Relaxed surfaces of TeSe3Mg4 (R-3m)

Miller indices refer to the conventional cell with roughly a = 4.0 Å, c = 38.8 Å. A slab's termination, or an adsorbate's site, needn't be the most stable one. Unless it was free, the lattice is the bulk crystal's, which may come from another functional.

A (01-18) slab (16 Mg, 12 Se and 4 Te atoms), relaxed in r2SCAN with the first 16 atoms held:
32
Lattice="3.9566 0 0 0 15.8292 0 0 0 22.9065" pbc="T T F"
Mg 1.978 1.847 9.958
Mg 1.978 13.81 10.023
Se 0 15.745 9.992
Te 0 3.961 10.054
Se 0 8.007 10.117
Mg 1.978 9.942 10.086
Se 0 11.876 10.054
Mg 1.978 6.076 10.15
Mg 0 11.832 12.821
Se 1.978 13.767 12.79
Mg 0 15.698 12.756
Te 1.978 1.983 12.852
Mg 0 4.098 12.949
Se 1.978 6.029 12.915
Mg 0 7.964 12.884
Se 1.978 9.898 12.852
Te 1.978 5.986 6.972
Se 1.978 1.863 7.184
Se 1.978 13.81 7.238
Mg 0 3.833 7.271
Se 1.978 9.962 7.317
Mg 0 8.06 7.448
Mg 0 15.752 7.389
Mg 0 11.887 7.458
Mg 1.978 9.887 15.449
Mg 1.978 6.022 15.517
Mg 1.978 13.714 15.459
Mg 1.978 2.112 15.636
Se 0 11.812 15.59
Se 0 4.082 15.722
Se 0 7.964 15.668
Te 0 15.787 15.934

A (01-15) slab (32 Mg, 24 Se and 8 Te atoms), relaxed in r2SCAN:
64
Lattice="7.9133 0 0 1.9783 14.131 0 0 0 26.857" pbc="T T F"
Te 1.988 13.545 6.413
Mg 3.712 11.689 7.575
Mg 8.17 11.695 7.575
Se 5.944 10.162 7.78
Se 1.982 9.766 7.96
Mg 3.971 8.096 8.609
Mg 7.892 8.103 8.602
Se 1.971 6.216 8.757
Se 5.935 6.314 8.751
Mg 7.923 0.632 8.976
Mg 3.935 4.428 9.355
Mg 7.927 4.445 9.411
Se 1.964 2.526 9.479
Se 5.939 2.583 9.458
Mg 3.955 0.846 10.11
Te 3.958 12.82 10.139
Te 7.922 12.863 10.128
Mg 5.944 10.683 10.479
Mg 1.98 10.599 10.622
Se 3.968 8.797 11.108
Se 7.901 8.804 11.102
Mg 1.994 6.816 11.414
Mg 5.92 6.84 11.486
Se 3.947 4.941 11.921
Se 7.922 4.984 11.952
Mg 1.927 3.026 12.191
Mg 5.99 3.024 12.167
Se 3.958 1.186 12.719
Se 7.915 1.202 12.761
Mg 3.896 13.47 13.029
Mg 7.975 13.474 13.037
Te 5.938 11.398 13.403
Te 1.976 11.325 13.454
Mg 7.852 9.248 13.82
Mg 4.018 9.253 13.828
Se 1.977 7.406 14.138
Se 5.933 7.39 14.096
Mg 4.008 5.566 14.666
Mg 7.858 5.568 14.69
Se 5.926 3.608 14.905
Se 1.988 3.651 14.936
Mg 3.941 1.775 15.443
Mg 7.928 1.752 15.371
Se 3.945 13.926 15.749
Se 7.926 13.918 15.755
Mg 5.933 12.124 16.235
Mg 1.97 12.04 16.378
Mg 1.98 7.746 16.747
Te 3.955 9.903 16.718
Te 7.904 9.86 16.729
Mg 5.921 4.146 17.446
Se 7.909 6.009 17.399
Se 3.971 6.066 17.378
Mg 1.999 4.164 17.502
Mg 5.925 7.959 17.881
Se 7.914 2.277 18.106
Se 3.964 2.376 18.1
Mg 1.964 0.496 18.248
Mg 5.956 0.489 18.255
Se 5.931 12.957 18.897
Se 1.969 12.561 19.077
Mg 4.202 11.034 19.282
Mg 7.657 11.027 19.282
Te 5.926 9.178 20.444

A (0 1 -1 11) slab (40 Mg, 30 Se and 10 Te atoms), relaxed in r2SCAN with the first 30 atoms held:
80
Lattice="7.9133 0 0 1.9783 18.0257 0 0 0 26.6053" pbc="T T F"
Mg 3.957 7.346 11.115
Mg 7.913 7.346 11.115
Se 1.978 9.262 11.385
Se 5.935 9.262 11.385
Mg 3.957 11.175 11.651
Mg 7.913 11.175 11.651
Te 1.978 13.249 12.074
Te 5.935 13.249 12.074
Mg 3.957 15.323 12.497
Mg 7.913 15.323 12.497
Se 1.978 17.236 12.764
Se 5.935 17.236 12.764
Mg 1.978 1.126 13.033
Mg 5.935 1.126 13.033
Se 3.957 3.042 13.303
Se 7.913 3.042 13.303
Mg 1.978 4.958 13.572
Mg 5.935 4.958 13.572
Se 3.957 6.874 13.842
Se 7.913 6.874 13.842
Mg 1.978 8.786 14.108
Mg 5.935 8.786 14.108
Te 3.957 10.861 14.531
Te 7.913 10.861 14.531
Mg 1.978 12.935 14.955
Mg 5.935 12.935 14.955
Se 3.957 14.847 15.221
Se 7.913 14.847 15.221
Mg 1.978 16.764 15.491
Mg 5.935 16.764 15.491
Te 7.915 0.543 6.625
Mg 1.747 2.367 7.716
Mg 6.168 2.364 7.721
Se 3.957 3.85 7.747
Se 7.914 4.295 7.911
Mg 1.985 5.99 8.378
Mg 5.928 5.99 8.378
Se 3.956 7.756 8.368
Se 7.912 7.891 8.391
Mg 1.954 9.745 8.841
Mg 5.963 9.748 8.842
Se 3.957 11.585 8.899
Se 7.922 11.665 8.901
Mg 5.943 13.531 9.283
Mg 1.973 13.561 9.316
Te 3.985 15.631 9.332
Mg 1.985 17.695 9.292
Te 7.885 15.68 9.381
Se 1.991 1.517 10.242
Mg 5.925 17.579 10.16
Se 5.924 1.536 10.25
Mg 3.958 3.431 10.455
Mg 7.907 3.521 10.6
Se 1.992 5.389 10.914
Se 5.921 5.399 10.916
Se 1.965 0.695 15.692
Se 5.949 0.685 15.69
Mg 3.963 2.563 16.006
Mg 7.912 2.653 16.151
Se 5.946 4.548 16.355
Se 1.966 4.567 16.363
Mg 7.924 6.53 16.446
Te 5.963 8.43 17.224
Mg 3.95 6.415 17.313
Te 1.95 8.479 17.274
Mg 3.962 10.548 17.289
Mg 7.905 10.579 17.323
Se 5.926 12.445 17.704
Se 1.978 12.525 17.707
Mg 3.98 14.364 17.764
Mg 7.885 14.361 17.764
Mg 1.972 0.094 18.227
Mg 5.941 0.094 18.228
Se 5.936 16.219 18.214
Se 1.979 16.354 18.237
Se 3.956 1.789 18.695
Se 7.913 2.235 18.858
Mg 2.21 3.718 18.89
Mg 5.702 3.72 18.885
Te 3.955 5.541 19.98

A (01-12) slab (32 Mg, 24 Se and 8 Te atoms), relaxed in r2SCAN:
64
Lattice="7.9133 0 0 0 13.1259 0 0 0 27.817" pbc="T T F"
Te 5.983 11.819 6.527
Se 7.882 5.542 7.178
Mg 4.223 10.336 8.098
Mg 7.671 10.277 8.116
Mg 1.656 4.016 8.287
Mg 6.203 4.053 8.36
Se 3.922 2.619 8.646
Se 2.032 8.887 8.673
Mg 5.934 0.343 8.782
Se 5.894 8.579 8.994
Se 7.871 2.193 9.053
Mg 0.065 6.905 9.38
Mg 2.059 0.866 9.881
Mg 3.893 7.166 9.981
Te 0.036 11.897 10.402
Te 4.005 12.051 10.351
Se 5.896 5.329 10.621
Se 2.016 5.37 10.557
Mg 1.964 9.927 11.209
Mg 4.004 3.546 11.289
Mg 5.996 9.883 11.373
Mg 7.822 3.509 11.504
Se 0.031 8.217 12.162
Se 2.004 1.896 12.289
Se 5.891 1.867 12.324
Se 3.939 8.323 12.285
Mg 7.831 0.141 13.005
Mg 1.937 6.509 13.116
Mg 5.992 6.488 13.059
Mg 4.011 0.194 13.17
Se 0.005 4.745 13.914
Se 3.961 4.803 13.903
Te 5.932 11.284 13.948
Te 1.976 11.39 13.869
Mg 0.055 9.354 14.647
Mg 5.894 3.039 14.701
Mg 2.035 3.06 14.758
Mg 3.874 9.407 14.812
Se 7.896 1.225 15.533
Se 1.934 7.681 15.493
Se 5.96 7.652 15.528
Se 3.987 1.331 15.655
Mg 3.865 6.039 16.313
Mg 2.039 12.79 16.444
Mg 0.048 6.002 16.528
Mg 5.921 12.747 16.608
Se 1.939 4.219 17.196
Se 5.973 4.178 17.26
Te 3.993 10.777 17.415
Te 0.048 10.623 17.466
Mg 7.85 2.382 17.836
Mg 6.016 8.682 17.936
Mg 4.022 2.643 18.437
Se 1.937 0.969 18.823
Se 3.914 7.355 18.764
Mg 1.977 9.205 19.035
Se 5.988 0.661 19.144
Se 7.878 6.929 19.171
Mg 2.246 5.495 19.457
Mg 5.613 5.532 19.53
Mg 0.267 12.338 19.719
Mg 3.714 12.397 19.701
Se 3.925 4.006 20.639
Te 2.027 10.855 21.29
